Relaxed surfaces of W6BaO12 (R-3)

Miller indices refer to the conventional cell with roughly a = 7.7 Å, c = 14.2 Å. A slab's termination, or an adsorbate's site, needn't be the most stable one. Unless it was free, the lattice is the bulk crystal's, which may come from another functional.

A (10-11) slab (4 Ba, 48 O and 24 W atoms), relaxed in RPBE:
76
Lattice="7.8674 0 0 0 10.5511 0 0 0 28.0994" pbc="T T F"
Ba 0.148 0.103 8.36
O 3.479 2.255 8.471
O 7.525 7.699 8.482
O 6.915 4.918 8.785
O 2.809 10.179 8.892
W 4.373 0.717 9.237
W 0.54 6.06 9.221
O 6.092 1.767 9.305
O 2.182 7.179 9.424
O 5.618 9.662 9.733
O 1.693 4.413 9.788
O 5.271 6.859 9.995
O 1.329 1.591 10.076
W 2.955 2.709 10.312
W 6.818 7.925 10.31
O 4.622 3.932 10.515
O 0.662 9.293 10.608
W 6.295 5.328 10.658
W 2.365 0.08 10.871
W 5.527 2.25 11.134
W 1.557 7.542 11.184
O 7.168 3.622 11.387
O 3.228 8.925 11.507
W 1.012 4.941 11.617
W 4.97 10.219 11.665
O 6.561 0.762 11.9
O 2.564 6.065 11.978
O 2.259 3.235 12.159
O 6.143 8.473 12.154
O 5.626 5.768 12.53
O 1.759 0.565 12.658
W 3.439 1.58 12.799
W 7.263 6.748 12.752
O 5.036 2.711 13.207
O 0.97 7.935 13.259
O 0.348 5.173 13.432
O 4.384 10.521 13.468
Ba 3.919 7.555 14.04
Ba 0.015 2.405 14.059
O 7.417 9.99 14.632
O 3.585 4.787 14.667
O 2.964 2.026 14.84
O 6.765 7.249 14.893
W 4.539 3.213 15.348
W 0.495 8.38 15.3
O 2.174 9.396 15.441
O 6.175 4.193 15.569
O 5.658 1.487 15.945
O 1.674 6.726 15.94
O 1.37 3.896 16.122
O 5.24 9.198 16.2
W 6.831 10.292 16.434
W 2.921 5.019 16.483
O 0.705 1.036 16.593
O 4.633 6.339 16.712
W 2.377 2.418 16.915
W 6.274 7.71 16.965
W 1.568 9.88 17.229
W 5.506 4.632 17.441
O 3.272 0.667 17.492
O 7.179 6.029 17.584
W 4.984 2.035 17.79
W 0.978 7.251 17.788
O 2.605 8.369 18.023
O 6.53 3.101 18.105
O 2.241 5.547 18.312
O 6.183 0.298 18.366
O 1.751 2.782 18.676
O 5.709 8.193 18.794
W 3.394 3.9 18.879
W 7.428 9.243 18.862
O 1.125 10.333 19.208
O 4.886 5.042 19.314
O 4.276 2.262 19.617
O 0.455 7.705 19.629
Ba 3.785 9.857 19.739

A (10-11) slab with H added as an adsorbate (4 Ba, 1 H, 48 O and 24 W atoms, net moment 0.8 μB), relaxed in RPBE with the first 55 atoms held:
77
Lattice="7.8674 0 0 0 10.5511 0 0 0 28.0994" pbc="T T F"
Ba 0.148 0.103 7.11
O 3.479 2.255 7.221
O 7.525 7.699 7.232
O 6.915 4.918 7.535
O 2.809 10.179 7.642
W 4.373 0.717 7.987
W 0.54 6.06 7.971
O 6.092 1.767 8.055
O 2.182 7.179 8.174
O 1.693 4.413 8.538
O 5.618 9.662 8.483
O 5.271 6.859 8.745
O 1.329 1.591 8.826
W 2.955 2.709 9.062
W 6.818 7.925 9.06
O 4.622 3.932 9.265
W 6.295 5.328 9.408
O 0.662 9.293 9.358
W 2.365 0.08 9.621
W 5.527 2.25 9.884
W 1.557 7.542 9.934
O 7.168 3.622 10.137
O 3.228 8.925 10.257
W 1.012 4.941 10.367
W 4.97 10.219 10.415
O 6.561 0.762 10.65
O 2.564 6.065 10.728
O 2.259 3.235 10.909
O 6.143 8.473 10.904
O 5.626 5.768 11.28
O 1.759 0.565 11.408
W 3.439 1.58 11.549
W 7.263 6.748 11.502
O 5.036 2.711 11.957
O 0.97 7.935 12.009
O 0.348 5.173 12.182
O 4.384 10.521 12.218
Ba 0.015 2.405 12.809
Ba 3.919 7.555 12.79
O 3.585 4.787 13.417
O 7.417 9.99 13.382
O 2.964 2.026 13.59
O 6.765 7.249 13.643
W 0.495 8.38 14.05
W 4.539 3.213 14.098
O 2.174 9.396 14.191
O 6.175 4.193 14.319
O 5.658 1.487 14.695
O 1.674 6.726 14.69
O 1.37 3.896 14.872
O 5.24 9.198 14.95
W 2.921 5.019 15.233
W 6.831 10.292 15.184
O 0.705 1.036 15.343
O 4.633 6.339 15.462
W 2.425 2.388 15.566
W 6.276 7.716 15.715
W 1.568 9.873 15.983
W 5.517 4.644 16.144
O 3.251 0.663 16.267
O 7.173 6.017 16.324
W 4.992 2.039 16.543
W 0.971 7.254 16.538
O 2.599 8.363 16.784
O 6.543 3.113 16.902
O 6.176 0.309 17.116
O 2.23 5.53 17.072
H 0.69 3.05 17.433
O 1.633 2.776 17.461
O 5.694 8.191 17.536
W 3.415 3.916 17.632
W 7.422 9.24 17.625
O 1.11 10.328 17.979
O 4.863 5.021 18.06
O 4.204 2.263 18.377
O 0.443 7.695 18.383
Ba 3.797 9.856 18.49

A (10-11) slab with H added as an adsorbate (4 Ba, 1 H, 48 O and 24 W atoms, net moment 1 μB), relaxed in RPBE with the first 55 atoms held:
77
Lattice="7.8674 0 0 0 10.5511 0 0 0 28.0994" pbc="T T F"
Ba 0.148 0.103 7.11
O 3.479 2.255 7.221
O 7.525 7.699 7.232
O 6.915 4.918 7.535
O 2.809 10.179 7.642
W 4.373 0.717 7.987
W 0.54 6.06 7.971
O 6.092 1.767 8.055
O 2.182 7.179 8.174
O 1.693 4.413 8.538
O 5.618 9.662 8.483
O 5.271 6.859 8.745
O 1.329 1.591 8.826
W 2.955 2.709 9.062
W 6.818 7.925 9.06
O 4.622 3.932 9.265
W 6.295 5.328 9.408
O 0.662 9.293 9.358
W 2.365 0.08 9.621
W 5.527 2.25 9.884
W 1.557 7.542 9.934
O 7.168 3.622 10.137
O 3.228 8.925 10.257
W 1.012 4.941 10.367
W 4.97 10.219 10.415
O 6.561 0.762 10.65
O 2.564 6.065 10.728
O 2.259 3.235 10.909
O 6.143 8.473 10.904
O 5.626 5.768 11.28
O 1.759 0.565 11.408
W 3.439 1.58 11.549
W 7.263 6.748 11.502
O 5.036 2.711 11.957
O 0.97 7.935 12.009
O 0.348 5.173 12.182
O 4.384 10.521 12.218
Ba 0.015 2.405 12.809
Ba 3.919 7.555 12.79
O 3.585 4.787 13.417
O 7.417 9.99 13.382
O 2.964 2.026 13.59
O 6.765 7.249 13.643
W 0.495 8.38 14.05
W 4.539 3.213 14.098
O 2.174 9.396 14.191
O 6.175 4.193 14.319
O 5.658 1.487 14.695
O 1.674 6.726 14.69
O 1.37 3.896 14.872
O 5.24 9.198 14.95
W 2.921 5.019 15.233
W 6.831 10.292 15.184
O 0.705 1.036 15.343
O 4.633 6.339 15.462
W 2.366 2.421 15.666
W 6.277 7.709 15.711
W 1.617 9.894 15.975
O 3.265 0.657 16.248
W 5.505 4.634 16.191
O 7.19 6.012 16.332
W 4.978 2.035 16.539
W 0.951 7.235 16.541
O 2.59 8.387 16.799
O 6.524 3.099 16.854
O 6.144 0.31 17.062
O 2.236 5.542 17.065
O 1.747 2.777 17.421
O 5.656 8.146 17.484
W 3.393 3.901 17.632
W 7.362 9.254 17.696
O 1.069 10.321 17.91
O 4.884 5.042 18.059
O 4.271 2.265 18.363
O 0.469 7.697 18.374
Ba 3.917 9.793 18.563
H 6.576 9.576 19.286
